Relaxed crystal structures

CsMnAuSe2 (Cmme), relaxed in r2SCAN+rVV10:
{"group": "Cmme", "cell": {"a": 6.217, "b": 14.299, "c": 6.296}, "sites": [["Cs", "4g", 0, 0.25, 0.2811], ["Mn", "4a", 0.25, 0, 0], ["Au", "4d", 0, 0, 0.5], ["Se", "8m", 0, 0.1093, 0.7981]]}

Ba2MnBi2 (Ibam), relaxed in r2SCAN+rVV10:
{"group": "Ibam", "cell": {"a": 7.413, "b": 14.491, "c": 7.04}, "sites": [["Ba", "8j", 0.1969, 0.3609, 0], ["Mn", "4a", 0, 0, 0.25], ["Bi", "8j", 0.2101, 0.1122, 0]]}

BaMnZnAs2 (P4/nmm), relaxed in r2SCAN+rVV10:
{"group": "P4/nmm", "origin": 2, "cell": {"a": 4.113, "c": 13.477}, "sites": [["Ba", "2c", 0.25, 0.25, 0.7494], ["Mn", "2a", 0.75, 0.25, 0], ["Zn", "2b", 0.75, 0.25, 0.5], ["As", "2c", 0.25, 0.25, 0.1102], ["As", "2c", 0.25, 0.25, 0.3875]]}

BaMnBeAs2 (P4/nmm), relaxed in r2SCAN+rVV10:
{"group": "P4/nmm", "origin": 2, "cell": {"a": 3.993, "c": 13.306}, "sites": [["Ba", "2c", 0.25, 0.25, 0.7408], ["Mn", "2a", 0.75, 0.25, 0], ["Be", "2b", 0.75, 0.25, 0.5], ["As", "2c", 0.25, 0.25, 0.115], ["As", "2c", 0.25, 0.25, 0.4049]]}

SrMnBeAs2 (P4/nmm), relaxed in r2SCAN+rVV10:
{"group": "P4/nmm", "origin": 2, "cell": {"a": 3.915, "c": 12.966}, "sites": [["Sr", "2c", 0.25, 0.25, 0.7416], ["Mn", "2a", 0.75, 0.25, 0], ["Be", "2b", 0.75, 0.25, 0.5], ["As", "2c", 0.25, 0.25, 0.1209], ["As", "2c", 0.25, 0.25, 0.3999]]}

SrMnZnAs2 (P-3m1), relaxed in r2SCAN+rVV10:
{"group": "P-3m1", "cell": {"a": 4.233, "c": 14.481}, "sites": [["Sr", "2c", 0, 0, 0.2515], ["Mn", "2d", "1/3", "2/3", 0.0577], ["Zn", "2d", "1/3", "2/3", 0.5642], ["As", "2d", "1/3", "2/3", 0.8845], ["As", "2d", "1/3", "2/3", 0.3864]]}
